Relaxed surfaces of YLi3Cu8 (R3m)

Miller indices refer to the conventional cell with roughly a = 4.9 Å, c = 24.4 Å. A slab's termination, or an adsorbate's site, needn't be the most stable one. Unless it was free, the lattice is the bulk crystal's, which may come from another functional.

A (0001) slab (16 Cu, 6 Li and 2 Y atoms), relaxed in r2SCAN with the first 12 atoms held:
24
Lattice="4.9503 0 0 -2.4751 4.2871 0 0 0 29.7679" pbc="T T F"
Cu 2.475 0.014 6.437
Cu 1.25 2.136 6.437
Cu 3.7 2.136 6.437
Li 0 0 7.394
Cu 0 2.858 8.4
Y 2.475 1.429 8.926
Cu 0 1.427 10.489
Cu -1.239 3.573 10.489
Cu 1.239 3.573 10.489
Li 2.475 1.429 12.078
Cu 0 0 12.447
Li 0 2.858 12.871
Cu 1.246 0.719 14.405
Cu 3.705 0.719 14.405
Cu 2.475 2.849 14.405
Li 0 2.858 15.658
Cu 2.475 1.429 16.422
Y 0 0 16.942
Cu 2.475 0.006 18.522
Cu 1.243 2.14 18.522
Cu 3.707 2.14 18.522
Li 0 0 20.11
Cu 0 2.858 20.429
Li 2.475 1.429 20.835

A (0001) slab with H added as an adsorbate (48 Cu, 1 H, 18 Li and 6 Y atoms), relaxed in r2SCAN with the first 36 atoms held:
73
Lattice="0 8.5741 0 -7.4254 4.2871 0 0 0 29.7679" pbc="T T F"
Cu -3.7 2.136 6.437
Cu -1.25 2.136 6.437
Cu -4.95 4.301 6.437
Cu 0 4.301 6.437
Cu -6.176 6.423 6.437
Cu -3.725 6.423 6.437
Cu -1.225 6.423 6.437
Cu -2.475 8.588 6.437
Cu -6.2 10.711 6.437
Li 0 0 7.394
Li -2.475 4.287 7.394
Li -4.95 8.574 7.394
Cu -4.95 2.858 8.4
Cu 0 2.858 8.4
Cu -2.475 7.145 8.4
Y -2.475 1.429 8.926
Y -4.95 5.716 8.926
Y 0 5.716 8.926
Cu 0 1.427 10.489
Cu -6.189 3.573 10.489
Cu -3.711 3.573 10.489
Cu -1.239 3.573 10.489
Cu -2.475 5.715 10.489
Cu -6.186 7.86 10.489
Cu -3.714 7.86 10.489
Cu -1.236 7.86 10.489
Cu -4.95 10.002 10.489
Li -2.475 1.429 12.078
Li -4.95 5.716 12.078
Li 0 5.716 12.078
Cu 0 0 12.447
Cu -2.475 4.287 12.447
Cu -4.95 8.574 12.447
Li -4.95 2.858 12.871
Li 0 2.858 12.871
Li -2.475 7.145 12.871
Cu -2.478 2.852 14.404
Cu -6.176 5.003 14.405
Cu -3.714 5.009 14.409
Cu -1.229 5.01 14.415
Cu -4.946 7.139 14.407
Cu -6.193 9.297 14.416
Cu -3.71 9.294 14.405
Cu -1.246 9.289 14.403
Cu -7.423 11.423 14.421
Li -7.423 7.143 15.643
Li -4.938 2.866 15.653
Li -2.479 7.155 15.655
Cu -4.945 5.725 16.415
Cu -7.42 9.989 16.449
Cu -2.482 10.004 16.405
Y -2.468 4.304 16.965
Y -4.957 8.591 16.968
Y -7.417 12.848 16.963
Cu -1.234 2.168 18.414
Cu -3.685 2.151 18.543
Cu -4.953 4.312 18.542
Cu -3.718 6.442 18.527
Cu -6.175 6.454 18.473
Cu -2.461 8.597 18.532
Cu -1.222 6.441 18.555
Cu -7.417 8.584 18.608
Cu -6.184 10.73 18.556
Li -2.5 4.324 20.1
Li -4.904 8.623 20.104
Li -0.016 0.088 20.214
Cu -0.049 2.722 20.419
Cu -4.925 2.876 20.445
Cu -2.494 7.15 20.438
Li -7.421 10.049 20.826
Li -2.306 1.45 20.918
Li -5.014 5.737 20.852
H -0.351 1.676 21.554

A (0001) slab with H added as an adsorbate (48 Cu, 1 H, 18 Li and 6 Y atoms), relaxed in r2SCAN with the first 36 atoms held:
73
Lattice="0 8.5741 0 -7.4254 4.2871 0 0 0 29.7679" pbc="T T F"
Cu -3.7 2.136 6.437
Cu -1.25 2.136 6.437
Cu -4.95 4.301 6.437
Cu 0 4.301 6.437
Cu -6.176 6.423 6.437
Cu -3.725 6.423 6.437
Cu -1.225 6.423 6.437
Cu -2.475 8.588 6.437
Cu -6.2 10.711 6.437
Li 0 0 7.394
Li -2.475 4.287 7.394
Li -4.95 8.574 7.394
Cu -4.95 2.858 8.4
Cu 0 2.858 8.4
Cu -2.475 7.145 8.4
Y -2.475 1.429 8.926
Y -4.95 5.716 8.926
Y 0 5.716 8.926
Cu 0 1.427 10.489
Cu -6.189 3.573 10.489
Cu -3.711 3.573 10.489
Cu -1.239 3.573 10.489
Cu -2.475 5.715 10.489
Cu -6.186 7.86 10.489
Cu -3.714 7.86 10.489
Cu -1.236 7.86 10.489
Cu -4.95 10.002 10.489
Li -2.475 1.429 12.078
Li -4.95 5.716 12.078
Li 0 5.716 12.078
Cu 0 0 12.447
Cu -2.475 4.287 12.447
Cu -4.95 8.574 12.447
Li -4.95 2.858 12.871
Li 0 2.858 12.871
Li -2.475 7.145 12.871
Cu -2.477 2.849 14.411
Cu -6.177 5 14.404
Cu -3.714 5.002 14.405
Cu -1.23 5.008 14.411
Cu -4.943 7.136 14.404
Cu 0 7.136 14.415
Cu -6.193 9.296 14.41
Cu -3.705 9.293 14.415
Cu -1.246 9.29 14.41
Li -7.421 7.143 15.639
Li -4.95 2.864 15.653
Li -2.481 7.142 15.653
Cu -2.466 1.438 16.431
Cu -4.94 5.71 16.406
Cu -0.003 5.704 16.431
Y -2.472 4.285 16.967
Y -4.945 8.587 16.962
Y -0.009 8.563 16.962
Cu -6.197 6.436 18.416
Cu -3.71 2.149 18.539
Cu -1.244 2.153 18.549
Cu -4.966 4.307 18.542
Cu -0.012 4.288 18.549
Cu -3.737 6.434 18.542
Cu -1.241 6.426 18.539
Cu -2.476 8.591 18.549
Cu -6.203 10.71 18.549
Li -7.419 4.304 20.137
Li -2.527 4.317 20.099
Li -4.962 8.56 20.137
Cu -7.309 7.078 20.433
Cu -2.474 7.149 20.441
Cu -4.953 11.429 20.441
Li -0.005 5.724 20.837
Li -2.485 10.003 20.837
Li -5.063 5.781 20.931
H -6.627 6.684 21.765

A (0001) slab with S added as an adsorbate (48 Cu, 18 Li, 1 S and 6 Y atoms), relaxed in r2SCAN with the first 36 atoms held:
73
Lattice="0 8.5741 0 -7.4254 4.2871 0 0 0 29.7679" pbc="T T F"
Cu -3.7 2.136 6.437
Cu -1.25 2.136 6.437
Cu -4.95 4.301 6.437
Cu 0 4.301 6.437
Cu -6.176 6.423 6.437
Cu -3.725 6.423 6.437
Cu -1.225 6.423 6.437
Cu -2.475 8.588 6.437
Cu -6.2 10.711 6.437
Li 0 0 7.394
Li -2.475 4.287 7.394
Li -4.95 8.574 7.394
Cu -4.95 2.858 8.4
Cu 0 2.858 8.4
Cu -2.475 7.145 8.4
Y -2.475 1.429 8.926
Y -4.95 5.716 8.926
Y 0 5.716 8.926
Cu 0 1.427 10.489
Cu -6.189 3.573 10.489
Cu -3.711 3.573 10.489
Cu -1.239 3.573 10.489
Cu -2.475 5.715 10.489
Cu -6.186 7.86 10.489
Cu -3.714 7.86 10.489
Cu -1.236 7.86 10.489
Cu -4.95 10.002 10.489
Li -2.475 1.429 12.078
Li -4.95 5.716 12.078
Li 0 5.716 12.078
Cu 0 0 12.447
Cu -2.475 4.287 12.447
Cu -4.95 8.574 12.447
Li -4.95 2.858 12.871
Li 0 2.858 12.871
Li -2.475 7.145 12.871
Cu -1.248 0.722 14.406
Cu -2.478 2.854 14.411
Cu -6.177 5.009 14.406
Cu -3.721 5.006 14.411
Cu -1.232 5.011 14.409
Cu -4.947 7.141 14.411
Cu 0 7.141 14.407
Cu -6.194 9.298 14.409
Cu -3.705 9.293 14.411
Li 0 2.863 15.64
Li -4.939 2.865 15.65
Li -2.486 7.152 15.65
Cu -2.476 1.434 16.429
Cu -4.949 5.721 16.429
Cu 0 5.713 16.422
Y 0 8.556 16.947
Y -2.475 4.308 16.96
Y -4.95 8.595 16.96
Cu -3.68 2.16 18.547
Cu -1.232 2.191 18.456
Cu 0 4.336 18.533
Cu -3.745 6.447 18.547
Cu -6.193 6.478 18.456
Cu -1.233 6.463 18.538
Cu -6.192 10.75 18.538
Cu -4.96 4.317 18.554
Cu -2.465 8.604 18.554
Li -2.531 4.307 20.104
Li -4.894 8.594 20.104
Li 0 0.028 20.189
Cu 0 2.914 20.417
Cu -2.519 7.112 20.435
Cu -4.907 11.399 20.435
Li 0 5.728 20.8
Li -2.211 1.387 21.115
Li -5.214 5.674 21.115
S 0 1.496 22.019

A (0001) slab with S added as an adsorbate (48 Cu, 18 Li, 1 S and 6 Y atoms), relaxed in r2SCAN with the first 36 atoms held:
73
Lattice="0 8.5741 0 -7.4254 4.2871 0 0 0 29.7679" pbc="T T F"
Cu -3.7 2.136 6.437
Cu -1.25 2.136 6.437
Cu -4.95 4.301 6.437
Cu 0 4.301 6.437
Cu -6.176 6.423 6.437
Cu -3.725 6.423 6.437
Cu -1.225 6.423 6.437
Cu -2.475 8.588 6.437
Cu -6.2 10.711 6.437
Li 0 0 7.394
Li -2.475 4.287 7.394
Li -4.95 8.574 7.394
Cu -4.95 2.858 8.4
Cu 0 2.858 8.4
Cu -2.475 7.145 8.4
Y -2.475 1.429 8.926
Y -4.95 5.716 8.926
Y 0 5.716 8.926
Cu 0 1.427 10.489
Cu -6.189 3.573 10.489
Cu -3.711 3.573 10.489
Cu -1.239 3.573 10.489
Cu -2.475 5.715 10.489
Cu -6.186 7.86 10.489
Cu -3.714 7.86 10.489
Cu -1.236 7.86 10.489
Cu -4.95 10.002 10.489
Li -2.475 1.429 12.078
Li -4.95 5.716 12.078
Li 0 5.716 12.078
Cu 0 0 12.447
Cu -2.475 4.287 12.447
Cu -4.95 8.574 12.447
Li -4.95 2.858 12.871
Li 0 2.858 12.871
Li -2.475 7.145 12.871
Cu -2.468 2.855 14.429
Cu -6.174 5.009 14.36
Cu -3.705 5.002 14.406
Cu -1.228 5.002 14.436
Cu -0.01 7.115 14.391
Cu -4.946 7.152 14.406
Cu -6.187 9.296 14.429
Cu -3.707 9.297 14.436
Cu -1.268 9.295 14.391
Li -4.928 2.881 15.623
Li -7.395 7.153 15.623
Li -2.515 7.122 15.659
Cu -4.945 5.719 16.363
Cu -2.491 1.471 16.475
Cu -7.397 9.969 16.475
Y -0.037 8.553 16.834
Y -2.422 4.281 17.008
Y -4.929 8.623 17.008
Cu -4.932 4.281 18.35
Cu -6.184 6.45 18.35
Cu -3.713 6.431 18.442
Cu -1.234 2.146 18.581
Cu -1.195 6.441 18.553
Cu -2.444 8.606 18.553
Cu -6.184 10.72 18.581
Cu -3.699 2.204 18.79
Cu -7.366 8.555 18.79
Li -7.345 4.333 19.672
Li -2.289 4.23 20.195
Li -4.907 8.764 20.195
Cu -2.556 7.098 20.383
Cu -5.174 3.277 20.496
Cu -7.174 6.742 20.496
Li -4.761 5.825 20.844
Li -0.091 6.562 21.185
Li -1.788 9.502 21.185
S -6.636 4.743 21.746

A (0001) slab (48 Cu, 18 Li and 6 Y atoms), relaxed in r2SCAN with the first 36 atoms held:
72
Lattice="0 8.5741 0 -7.4254 4.2871 0 0 0 29.7679" pbc="T T F"
Cu -3.7 2.136 6.437
Cu -1.25 2.136 6.437
Cu -4.95 4.301 6.437
Cu 0 4.301 6.437
Cu -6.176 6.423 6.437
Cu -3.725 6.423 6.437
Cu -1.225 6.423 6.437
Cu -2.475 8.588 6.437
Cu -6.2 10.711 6.437
Li 0 0 7.394
Li -2.475 4.287 7.394
Li -4.95 8.574 7.394
Cu -4.95 2.858 8.4
Cu 0 2.858 8.4
Cu -2.475 7.145 8.4
Y -2.475 1.429 8.926
Y -4.95 5.716 8.926
Y 0 5.716 8.926
Cu 0 1.427 10.489
Cu -6.189 3.573 10.489
Cu -3.711 3.573 10.489
Cu -1.239 3.573 10.489
Cu -2.475 5.715 10.489
Cu -6.186 7.86 10.489
Cu -3.714 7.86 10.489
Cu -1.236 7.86 10.489
Cu -4.95 10.002 10.489
Li -2.475 1.429 12.078
Li -4.95 5.716 12.078
Li 0 5.716 12.078
Cu 0 0 12.447
Cu -2.475 4.287 12.447
Cu -4.95 8.574 12.447
Li -4.95 2.858 12.871
Li 0 2.858 12.871
Li -2.475 7.145 12.871
Cu -2.476 2.848 14.413
Cu -6.18 5.005 14.412
Cu -3.72 5.003 14.413
Cu -1.231 5.004 14.413
Cu -4.95 7.135 14.413
Cu 0 7.135 14.41
Cu -6.195 9.291 14.413
Cu -3.705 9.29 14.413
Cu -1.245 9.292 14.412
Li 0 2.857 15.657
Li -2.475 7.141 15.657
Li -4.95 11.428 15.657
Cu -4.949 5.712 16.433
Cu 0 5.714 16.43
Cu -2.476 9.999 16.433
Y -2.475 4.282 16.964
Y -4.95 8.569 16.964
Y 0 8.572 16.958
Cu -1.242 2.137 18.537
Cu -4.952 4.29 18.537
Cu 0 4.292 18.533
Cu -6.183 6.424 18.537
Cu -3.72 6.422 18.541
Cu -1.233 6.425 18.532
Cu -2.473 8.577 18.537
Cu -6.192 10.712 18.532
Cu -3.706 10.71 18.541
Li -2.474 4.288 20.118
Li -4.952 8.575 20.118
Li 0 8.567 20.103
Cu 0 2.856 20.44
Cu -2.472 7.143 20.442
Cu -4.954 11.43 20.442
Li 0 5.718 20.846
Li -2.456 1.421 20.867
Li -4.97 5.708 20.867
